Relaxed surfaces of Ga2GeTe (I-42d)

Miller indices refer to the conventional cell with roughly a = 6.0 Å, c = 12.1 Å. A slab's termination, or an adsorbate's site, needn't be the most stable one. Unless it was free, the lattice is the bulk crystal's, which may come from another functional.

A (001) slab (12 Ga, 6 Ge and 6 Te atoms), relaxed in r2SCAN+rVV10:
24
Lattice="5.9343 0 0 0 5.9343 0 0 0 32.0782" pbc="T T F"
Ge 5.564 0.334 8.391
Ga 1.346 4.7 8.374
Te 3.091 2.869 8.577
Ga 1.22 1.4 10.077
Ga 4.8 4.508 10.079
Ge 0.048 2.957 11.564
Te 3.015 5.926 11.6
Ga 4.488 1.766 13.065
Ga 1.529 4.167 13.066
Te 0.042 5.933 14.541
Ge 3.01 2.967 14.565
Ga 1.782 1.484 16.039
Ga 4.239 4.451 16.039
Ge 3.01 0 17.514
Te 0.042 2.968 17.537
Ga 4.488 1.201 19.013
Ga 1.529 4.735 19.012
Ge 0.048 0.01 20.514
Te 3.015 2.975 20.478
Ga 1.22 1.567 22.002
Ga 4.8 4.393 21.999
Te 3.091 0.098 23.502
Ge 5.564 2.633 23.687
Ga 1.346 4.202 23.704

A (116) slab (24 Ga, 12 Ge and 12 Te atoms), relaxed in r2SCAN+rVV10 with the first 16 atoms held:
48
Lattice="8.3923 0 0 0 13.9193 0 0 0 23.7397" pbc="T T F"
Te 0 2.534 10.711
Ge 4.196 2.534 10.711
Te 2.098 9.494 10.711
Ge 6.294 9.494 10.711
Ga 0.186 5.234 11.079
Ga 1.912 12.194 11.079
Ga 4.01 4.897 11.238
Ga 6.481 11.857 11.238
Ge 2.098 5.699 12.502
Te 6.294 5.699 12.502
Ge 0 12.659 12.502
Te 4.196 12.659 12.502
Ga 4.383 1.439 12.87
Ga 6.108 8.399 12.87
Ga 8.206 1.102 13.029
Ga 2.284 8.062 13.029
Ge 5.653 3.075 6.824
Ge 4.837 10.035 6.824
Te 2.847 3.15 7.02
Te 7.643 10.109 7.02
Ga 6.325 5.155 7.902
Ga 4.166 12.115 7.902
Ga 2.039 5.383 8.068
Ga 0.059 12.343 8.068
Ge 8.305 6.29 8.831
Ge 2.185 13.25 8.831
Te 4.239 6.514 8.96
Te 6.251 13.474 8.96
Ga 6.084 2.354 9.226
Ga 4.407 9.314 9.226
Ga 2.322 1.757 9.389
Ga 8.169 8.716 9.389
Te 2.083 1.918 14.255
Ge 6.326 1.962 14.282
Te 0.015 8.877 14.255
Ge 4.164 8.922 14.282
Ga 1.835 4.714 14.744
Ga 0.264 11.674 14.744
Ga 6.499 4.275 15.027
Ga 3.991 11.235 15.027
Ga 5.363 0.389 15.83
Ga 5.128 7.349 15.83
Ga 7.584 6.893 15.992
Ga 2.907 13.852 15.992
Te 4.143 4.947 16.189
Te 6.348 11.907 16.189
Ge 0.094 4.731 16.497
Ge 2.004 11.691 16.497

A (211) slab (32 Ga, 16 Ge and 16 Te atoms), relaxed in r2SCAN+rVV10 with the first 26 atoms held:
64
Lattice="11.1048 0 0 -0.0109 14.5443 0 0 0 24.6201" pbc="T T F"
Te 2.376 6.059 10.368
Te 2.37 13.331 10.368
Ga 3.243 1.319 10.921
Ga 3.238 8.591 10.921
Te 9.519 -0.001 11.015
Te 9.514 7.271 11.015
Ga 10.522 2.53 11.224
Ga 10.516 9.803 11.224
Ge 5.552 1.211 11.663
Ge 5.547 8.483 11.663
Ga 6.273 3.527 11.756
Ga 6.268 10.799 11.756
Ge 1.586 2.422 12.31
Ge 1.58 9.695 12.31
Ga 2.166 4.739 12.749
Ga 2.16 12.011 12.749
Te 8.724 3.634 12.958
Te 8.718 10.906 12.958
Ga 9.585 6.166 13.511
Ga 9.58 13.438 13.511
Te 4.757 4.846 13.605
Te 4.751 12.118 13.605
Ga 5.765 0.106 13.814
Ga 5.76 7.378 13.814
Ge 0.79 6.058 14.253
Ge 0.785 13.33 14.253
Ge 10.465 0.203 7.01
Te 7.329 8.262 7.61
Te 7.85 1.06 7.679
Ga 0.496 2.138 8.021
Te 3.179 2.194 8.269
Te 3.176 9.405 8.279
Ga 0.502 8.906 8.375
Ga 8.14 3.505 8.607
Ga 7.954 10.531 8.589
Ge 10.45 3.997 9.017
Ga 0.012 6.413 9.026
Ge 10.306 10.886 8.985
Ga 10.968 13.303 9.018
Ga 4.129 4.449 9.183
Ga 4.108 11.696 9.187
Ge 6.448 12.127 9.639
Ge 6.443 4.879 9.679
Ga 6.886 7.301 9.997
Ga 6.969 14.532 10.057
Ga 1.475 1.098 14.386
Ga 1.634 8.404 14.417
Ge 7.957 0.104 14.912
Ge 7.985 7.39 14.892
Ga 8.378 2.489 15.535
Ga 8.615 9.744 15.542
Te 4.03 8.44 15.648
Te 3.865 0.788 15.667
Ga 1.728 4.327 15.831
Ga 4.341 3.588 16.122
Ga 4.863 11.044 16.133
Ga 1.463 11.989 16.16
Te 11.096 2.341 16.331
Ga 7.358 5.553 16.317
Te 0.146 9.665 16.34
Ga 7.562 12.782 16.393
Ge 6.681 3.465 17.275
Ge 7.096 10.66 17.302
Ge 3.432 12.796 17.389

A (305) slab (56 Ga, 28 Ge and 28 Te atoms), relaxed in r2SCAN+rVV10 with the first 44 atoms held:
112
Lattice="11.8686 0 0 -2.9671 23.1859 0 0 0 24.901" pbc="T T F"
Te 0 13.31 10.55
Te 5.934 13.31 10.55
Ge 0 9.129 10.93
Ge 5.934 9.129 10.93
Ga 4.451 11.05 10.943
Ga 10.385 11.05 10.943
Ga 4.714 7.038 11.12
Ga 10.649 7.038 11.12
Ga 4.451 3.026 11.298
Ga 10.385 3.026 11.298
Ge 0 4.948 11.31
Ge 5.934 4.948 11.31
Te 0 0.767 11.69
Te 5.934 0.767 11.69
Ga 1.22 21.863 11.88
Ga 7.154 21.863 11.88
Te 2.967 19.772 12.07
Te 8.901 19.772 12.07
Ge 2.967 15.592 12.451
Ge 8.901 15.592 12.451
Ga 1.484 17.513 12.463
Ga 7.418 17.513 12.463
Ga 1.747 13.501 12.641
Ga 7.681 13.501 12.641
Ga 1.484 9.489 12.818
Ga 7.418 9.489 12.818
Ge 2.967 11.411 12.831
Ge 8.901 11.411 12.831
Te 2.967 7.23 13.211
Te 8.901 7.23 13.211
Ga 1.22 5.14 13.401
Ga 7.154 5.14 13.401
Te 2.967 3.049 13.591
Te 8.901 3.049 13.591
Ga 1.484 0.79 13.983
Ga 7.418 0.79 13.983
Ge 0 22.055 13.971
Ge 5.934 22.055 13.971
Ga -1.22 19.964 14.161
Ga 4.714 19.964 14.161
Ga -1.484 15.952 14.338
Ga 4.451 15.952 14.338
Ge 0 17.874 14.351
Ge 5.934 17.874 14.351
Te 0.169 4.577 6.943
Te 6.075 0.202 7.339
Te 0.075 0.313 7.375
Ge 3.251 19.36 7.474
Ge 9.163 19.407 7.474
Ga 10.745 2.6 7.877
Ge 3.398 15.252 7.899
Ge 9.334 15.263 7.897
Ga 4.369 1.885 8.087
Ga 1.76 21.071 8.294
Ga 7.746 21.212 8.268
Ga 2.18 17.362 8.411
Ga 8.129 17.39 8.396
Te 3.162 11.046 8.493
Te 9.094 11.049 8.491
Te 9.083 6.875 8.812
Ga 2.037 13.498 8.83
Ga 7.97 13.507 8.822
Te 3.135 6.844 8.851
Ga 1.352 4.829 9.272
Ga 1.769 9.001 9.348
Ge 8.86 2.672 9.37
Ga 7.696 9.014 9.356
Ga 1.681 0.54 9.537
Ge 2.75 2.793 9.543
Ga 7.671 0.545 9.595
Ga -1.56 19.72 9.647
Ga 7.708 4.775 9.699
Ga 4.39 19.716 9.661
Ge -0.041 21.644 9.793
Ge 5.914 21.63 9.779
Te 0.027 17.501 10.152
Te 5.965 17.498 10.152
Ga -1.811 15.453 10.286
Ga 4.126 15.453 10.289
Te -0.019 13.665 14.69
Te 5.916 13.671 14.681
Ga 4.116 11.535 14.998
Ga 10.071 11.507 14.985
Te 0.03 9.472 15.12
Te 5.95 9.49 15.096
Ga 11.097 2.994 15.398
Ge 5.836 5.239 15.448
Ga 7.804 22.463 15.432
Ge 0.023 5.309 15.544
Ga 1.854 22.538 15.478
Ga 4.387 7.225 15.64
Ga 10.351 7.209 15.616
Ga 4.754 3.032 15.903
Ga 1.803 18.026 15.888
Ga 7.73 18.006 15.895
Ge 0.4 1.028 16.234
Ge 6.311 1.128 16.186
Ga 2.027 13.48 16.43
Ga 7.953 13.485 16.413
Te 3.118 20.2 16.365
Te 9.058 20.169 16.38
Ga 7.512 6.301 16.782
Ga 8.102 9.602 16.834
Te 3.144 15.94 16.765
Te 9.082 15.927 16.77
Ga 2.231 9.573 16.87
Ga 1.973 5.585 16.999
Ge 3.391 11.732 17.377
Ge 9.299 11.715 17.364
Te 2.933 3.3 17.734
Ge 3.219 7.542 17.778
Ge 9.191 7.612 17.81

A (213) slab (20 Ga, 10 Ge and 10 Te atoms), relaxed in r2SCAN+rVV10 with the first 15 atoms held:
40
Lattice="7.2722 0 0 2.4213 13.0467 0 0 0 25.105" pbc="T T F"
Ga 1.109 0.229 10.633
Ge 4.851 11.246 10.81
Ga 4.961 2.334 10.89
Ge 6.066 0.224 11.361
Ga 1.324 4.718 11.539
Te 2.43 2.248 11.913
Ga 4.745 6.662 12.384
Te 6.066 4.273 12.464
Ga 8.382 8.327 12.837
Ge 2.43 6.297 13.015
Ga 4.961 10.431 13.095
Ge 6.066 8.322 13.566
Ga 8.597 12.815 13.744
Te 2.43 10.346 14.117
Ga 2.324 1.713 14.588
Te 7.125 11.877 7.445
Te 1.12 0.915 7.944
Ga 3.742 1.128 7.892
Ga 7.358 7.523 7.93
Ga 7.364 3.285 8.413
Ge 4.931 3.12 8.517
Ga 3.412 4.964 8.827
Ge 1.076 5.354 9.119
Te 4.902 7.106 9.587
Ga 3.645 9.378 9.949
Ga 7.192 11.618 10.075
Te 8.343 9.14 10.206
Te 6.037 12.347 14.633
Ge 7.218 1.429 15.164
Ga 5.736 3.441 15.217
Ga 2.493 5.31 15.283
Ga 6.028 7.518 15.91
Ge 3.492 3.215 16.16
Te 7.279 5.274 16.443
Ge 7.313 9.402 16.816
Ga 2.544 9.693 16.808
Te 3.602 7.254 16.962
Ga 5.569 11.106 17.034
Ga 2.904 13.018 16.965
Ge 3.599 11.288 18.474

A (112) slab (12 Ga, 6 Ge and 6 Te atoms), relaxed in r2SCAN+rVV10 with the first 12 atoms held:
24
Lattice="7.2722 0 0 0 8.3923 0 0 0 24.5414" pbc="T T F"
Ga 4.961 4.01 10.557
Ga 1.324 6.481 10.557
Ga 4.745 0.186 10.862
Ga 1.109 1.912 10.862
Ge 2.43 0 11.566
Ge 6.066 2.098 11.566
Te 2.43 4.196 11.566
Te 6.066 6.294 11.566
Ga 6.175 2.284 13.984
Ga 2.539 8.206 13.984
Ga 2.324 4.383 14.289
Ga 5.96 6.108 14.289
Ga 3.718 2.258 7.994
Ga 0.183 4.49 8.013
Ga 3.402 6.179 8.05
Te 1.13 1.995 8.067
Ge 4.978 4.308 8.073
Ge 1.054 6.747 8.061
Te 5.008 8.372 8.135
Ge 3.642 6.297 14.842
Te 0.017 0.018 15.056
Te 3.684 2.106 15.074
Ge 0.015 4.2 15.082
Ga 6.281 2.479 16.87

A (305) slab (28 Ga, 14 Ge and 14 Te atoms), relaxed in r2SCAN+rVV10 with the first 22 atoms held:
56
Lattice="5.9343 0 0 -2.9671 23.1859 0 0 0 24.711" pbc="T T F"
Te 2.967 19.772 10.36
Ge 2.967 15.592 10.74
Ga 1.484 17.513 10.753
Ga 1.747 13.501 10.93
Ga 1.484 9.489 11.108
Ge 2.967 11.411 11.12
Te 2.967 7.23 11.5
Ga 1.22 5.14 11.69
Te 2.967 3.049 11.88
Ga 1.484 0.79 12.273
Ge 0 22.055 12.261
Ga -1.22 19.964 12.451
Ga -1.484 15.952 12.628
Ge 0 17.874 12.641
Te 0 13.693 13.021
Ga 4.187 11.603 13.211
Te 0 9.512 13.401
Ge 0 5.332 13.781
Ga 4.451 7.253 13.793
Ga 4.714 3.241 13.971
Ga 1.484 22.415 14.148
Ge 0 1.151 14.161
Ge 3.244 2.749 7.282
Te 3.094 6.94 7.258
Ge 0.435 21.749 7.715
Ga 2.401 9.49 8.048
Ga 1.917 4.627 8.11
Ga 2.221 0.719 8.205
Te 0.18 17.494 8.322
Ga -0.917 19.965 8.632
Te 0.065 13.201 8.665
Ge 0.139 9.192 9.083
Ga 4.866 7.07 9.223
Ga 4.374 10.934 9.187
Ga -1.2 15.402 9.155
Ga 4.447 3.024 9.417
Ge 0.017 4.938 9.595
Te 0.038 0.788 9.973
Ga 1.171 21.925 10.099
Te 2.94 20.115 14.506
Ga 1.143 17.953 14.81
Te 2.978 15.922 14.939
Ge 2.767 11.793 15.277
Ga 1.832 5.669 15.505
Ga 1.35 13.75 15.453
Ga 1.443 9.738 15.618
Ga 1.78 1.225 15.734
Ge 3.086 7.889 15.731
Te 3.157 3.4 16.258
Ga -0.971 19.83 16.266
Te 0.17 22.332 16.582
Ga -0.814 15.863 16.743
Ga -1.308 11.96 16.783
Te -0.754 9.257 17.23
Ge 0.397 18.05 17.196
Ge 0.16 13.782 17.638

A (305) slab (56 Ga, 28 Ge and 28 Te atoms), relaxed in r2SCAN+rVV10 with the first 42 atoms held:
112
Lattice="5.9343 0 0 0 46.3718 0 0 0 24.901" pbc="T T F"
Ge 2.967 15.592 10.74
Ge 0 38.778 10.74
Ga 1.484 17.513 10.753
Ga 4.451 40.699 10.753
Ga 1.747 13.501 10.93
Ga 4.714 36.687 10.93
Ga 1.484 9.489 11.108
Ge 2.967 11.411 11.12
Ga 4.451 32.675 11.108
Ge 0 34.597 11.12
Te 2.967 7.23 11.5
Te 0 30.416 11.5
Ga 1.22 5.14 11.69
Ga 4.187 28.326 11.69
Te 2.967 3.049 11.88
Te 0 26.235 11.88
Ga 1.484 0.79 12.273
Ge 0 22.055 12.261
Ga 4.451 23.976 12.273
Ge 2.967 45.241 12.261
Ga 4.714 19.964 12.451
Ga 1.747 43.15 12.451
Ga 4.451 15.952 12.628
Ge 0 17.874 12.641
Ga 1.484 39.138 12.628
Ge 2.967 41.06 12.641
Te 0 13.693 13.021
Te 2.967 36.879 13.021
Ga 4.187 11.603 13.211
Ga 1.22 34.789 13.211
Te 0 9.512 13.401
Te 2.967 32.698 13.401
Ge 0 5.332 13.781
Ga 4.451 7.253 13.793
Ge 2.967 28.518 13.781
Ga 1.484 30.439 13.793
Ga 4.714 3.241 13.971
Ga 1.747 26.427 13.971
Ga 1.484 22.415 14.148
Ga 4.451 45.601 14.148
Ge 0 1.151 14.161
Ge 2.967 24.337 14.161
Ge 3.24 2.764 7.282
Te 3.094 6.95 7.256
Ge 0.161 26.123 7.267
Ge 0.386 21.849 7.706
Te 5.178 30.655 7.676
Ge 3.398 44.952 7.714
Ga 2.407 9.51 8.047
Ga 1.913 4.649 8.105
Ga 4.627 27.943 8.12
Ga 2.218 0.739 8.204
Ga 5.117 24.037 8.159
Te 0.163 17.555 8.332
Te 3.147 40.727 8.316
Ga 4.974 20.045 8.632
Te 3.159 36.5 8.644
Te 0.063 13.227 8.668
Ga 2.022 43.204 8.655
Ge 0.141 9.205 9.078
Ga 4.862 7.085 9.225
Ga 4.383 10.956 9.19
Ga 4.736 15.441 9.152
Ge 3.09 32.021 9.174
Ga 1.779 38.66 9.171
Ga 1.443 30.173 9.284
Ga 4.441 3.04 9.418
Ga 1.35 26.166 9.447
Ga 1.83 34.233 9.398
Ge 0.015 4.952 9.594
Ge 2.767 28.123 9.626
Te 0.037 0.801 9.97
Te 2.974 24.001 9.964
Ga 1.142 21.96 10.088
Ga 4.128 45.14 10.098
Te 2.942 19.81 10.391
Te 5.92 42.985 10.395
Te 2.942 20.119 14.51
Te 5.92 43.315 14.506
Ga 1.142 17.969 14.813
Ga 4.128 41.161 14.803
Te 2.974 15.928 14.937
Te 0.037 39.128 14.931
Ge 2.767 11.806 15.275
Ge 0.015 34.977 15.307
Ga 1.83 5.695 15.503
Ga 1.35 13.763 15.454
Ga 4.441 36.888 15.483
Ga 1.443 9.755 15.617
Ga 1.779 1.268 15.73
Ge 3.09 7.908 15.727
Ga 4.736 24.488 15.749
Ga 4.383 28.973 15.711
Ga 4.862 32.844 15.676
Ge 0.141 30.724 15.823
Te 0.063 26.702 16.233
Ga 2.022 43.096 16.246
Te 3.159 3.429 16.257
Ga 4.974 19.884 16.269
Te 0.163 22.374 16.569
Te 3.147 45.573 16.585
Ga 5.117 15.891 16.742
Ga 2.218 39.189 16.697
Ga 4.627 11.986 16.781
Ga 1.913 35.279 16.796
Ga 2.407 30.419 16.854
Te 5.178 9.273 17.225
Ge 0.386 18.079 17.195
Ge 3.398 41.348 17.187
Ge 0.161 13.805 17.634
Te 3.094 32.979 17.645
Ge 3.24 37.164 17.619
